Relaxed surfaces of SiLi6Al2 (P-3m1)

Miller indices refer to the conventional cell with roughly a = 4.4 Å, c = 8.1 Å. A slab's termination, or an adsorbate's site, needn't be the most stable one. Unless it was free, the lattice is the bulk crystal's, which may come from another functional.

A (0001) slab (4 Al, 12 Li and 2 Si atoms), relaxed in PBEsol with the first 8 atoms held:
18
Lattice="4.3954 0 0 -2.1977 3.8065 0 0 0 29.4336" pbc="T T F"
Li 0 0 11.32
Al 0 2.538 12.42
Al 2.198 1.269 13.096
Li 0 0 14.196
Li 0 2.538 15.237
Li 2.198 1.269 15.991
Si 0 0 16.862
Li 0 2.538 17.733
Li 0 2.538 7.2
Li 2.198 1.269 7.924
Si 0 0 8.579
Li 0 2.538 9.576
Li 2.198 1.269 10.322
Li 2.198 1.269 18.367
Li 0 0 19.521
Al 0 2.538 20.823
Al 2.198 1.269 21.15
Li 0 0 22.344

A (0001) slab (8 Al, 24 Li and 4 Si atoms), relaxed in PBEsol with the first 18 atoms held:
36
Lattice="4.3954 0 0 0 7.6131 0 0 0 30.4746" pbc="T T F"
Li 0 0 11.32
Li 2.198 3.807 11.32
Al 0 2.538 12.42
Al 2.198 6.344 12.42
Al 2.198 1.269 13.096
Al 0 5.075 13.096
Li 0 0 14.196
Li 2.198 3.807 14.196
Li 0 2.538 15.237
Li 2.198 6.344 15.237
Li 2.198 1.269 15.991
Li 0 5.075 15.991
Si 0 0 16.862
Si 2.198 3.807 16.862
Li 0 2.538 17.733
Li 2.198 6.344 17.733
Li 2.198 1.269 18.487
Li 0 5.075 18.487
Li 2.198 6.376 7.326
Li 2.198 1.528 7.606
Li 0 4.835 7.711
Si 0 7.51 8.603
Si 2.198 3.918 8.761
Li 0 2.517 9.184
Li 2.198 6.362 9.675
Li 2.198 1.31 10.186
Li 0 5.03 10.22
Li 2.198 3.84 19.486
Li 0 7.574 19.551
Al 0 2.511 20.509
Al 2.198 6.37 20.806
Al 0 5.016 21.207
Al 2.198 1.331 21.465
Li 2.198 3.952 22.211
Li 0 7.4 22.38
Li 0 2.51 23.144

A (01-11) slab (6 Al, 18 Li and 3 Si atoms), relaxed in PBEsol with the first 11 atoms held:
27
Lattice="4.3954 0 0 -2.1977 9.0471 0 0 0 24.2035" pbc="T T F"
Li 0 2.542 10.267
Li 0 8.107 10.483
Li 2.198 4.02 10.98
Li 0 0.278 11.317
Al 0 5.551 11.668
Si 2.198 1.602 12.102
Al 2.198 6.699 12.535
Li 0 2.925 12.887
Li 0 8.23 13.223
Li 2.198 4.143 13.72
Li 0 0.662 13.936
Li 2.197 6.587 7.386
Li 0 2.203 7.483
Li 0 8.504 7.592
Al 2.198 3.897 8.273
Si 2.197 8.958 8.779
Al -0.001 5.131 8.948
Li 2.197 1.351 9.395
Li 2.197 6.566 9.877
Li 0 5.685 14.327
Li 2.198 1.852 14.808
Al 2.198 7.12 15.256
Si 0 3.292 15.424
Al 0 8.353 15.93
Li 2.198 3.747 16.611
Li 0 1 16.72
Li 0.001 5.663 16.817

A (10-11) slab (6 Al, 18 Li and 3 Si atoms), relaxed in PBEsol:
27
Lattice="4.3954 0 0 2.1977 9.0471 0 0 0 24.0011" pbc="T T F"
Li 4.395 5.211 7.022
Li 2.198 3.392 7.431
Li 4.395 7.825 7.795
Al 4.395 1.723 7.885
Si 2.198 5.861 8.47
Al 2.198 1.255 9.175
Li 4.395 4.033 9.247
Li 2.198 8.35 9.536
Li 4.395 6.295 9.983
Li 2.198 3.853 10.458
Li 4.395 1.803 10.896
Al 4.395 8.803 11.313
Li 2.198 6.167 11.364
Si 4.395 4.242 12.001
Li 2.198 2.317 12.637
Al 2.198 8.728 12.688
Li 4.395 6.682 13.106
Li 2.198 4.631 13.543
Li 4.395 2.19 14.018
Li 2.198 0.134 14.465
Li 4.395 4.451 14.754
Al 2.198 7.23 14.826
Si 2.198 2.624 15.531
Al 4.395 6.762 16.116
Li 4.395 0.659 16.207
Li 2.198 5.093 16.57
Li 4.395 3.273 16.979

A (10-10) slab (12 Al, 36 Li and 6 Si atoms), relaxed in PBEsol with the first 24 atoms held:
54
Lattice="8.2073 0 0 0 8.7908 0 0 0 25.4796" pbc="T T F"
Li 0.871 0 10.837
Al 3.766 0 10.837
Li 6.583 0 10.837
Li 0.871 4.395 10.837
Al 3.766 4.395 10.837
Li 6.583 4.395 10.837
Li 1.625 2.198 12.105
Al 4.442 2.198 12.105
Li 7.337 2.198 12.105
Li 1.625 6.593 12.105
Al 4.442 6.593 12.105
Li 7.337 6.593 12.105
Si 0 0 13.374
Li 2.666 0 13.374
Li 5.542 0 13.374
Si 0 4.395 13.374
Li 2.666 4.395 13.374
Li 5.542 4.395 13.374
Li 0.871 2.198 14.643
Al 3.766 2.198 14.643
Li 6.583 2.198 14.643
Li 0.871 6.593 14.643
Al 3.766 6.593 14.643
Li 6.583 6.593 14.643
Li 4.81 6.592 6.808
Al 3.526 2.199 7.215
Li 6.433 2.196 7.325
Al 4.457 0.085 8.271
Li 1.606 0.218 8.256
Li 1.608 4.18 8.265
Al 4.458 4.313 8.278
Li 7.215 4.656 8.333
Li 7.216 8.532 8.338
Si 8.176 2.201 9.413
Li 2.697 6.594 9.393
Li 5.552 6.595 9.54
Si 0.084 6.592 9.622
Li 2.68 2.196 9.722
Li 5.508 2.196 9.679
Li 1.62 0.001 15.548
Li 7.276 0 15.841
Li 1.511 4.399 15.923
Al 4.258 4.398 15.972
Li 7.199 4.39 15.96
Al 4.331 8.785 16.124
Si 8.19 2.087 17.176
Li 2.622 2.17 17.248
Li 5.571 2.373 17.17
Li 5.578 6.413 17.18
Si 8.192 6.696 17.173
Li 2.626 6.621 17.251
Al 0.994 8.789 17.976
Li 6.538 -0.001 18.251
Li 0.173 4.393 18.445
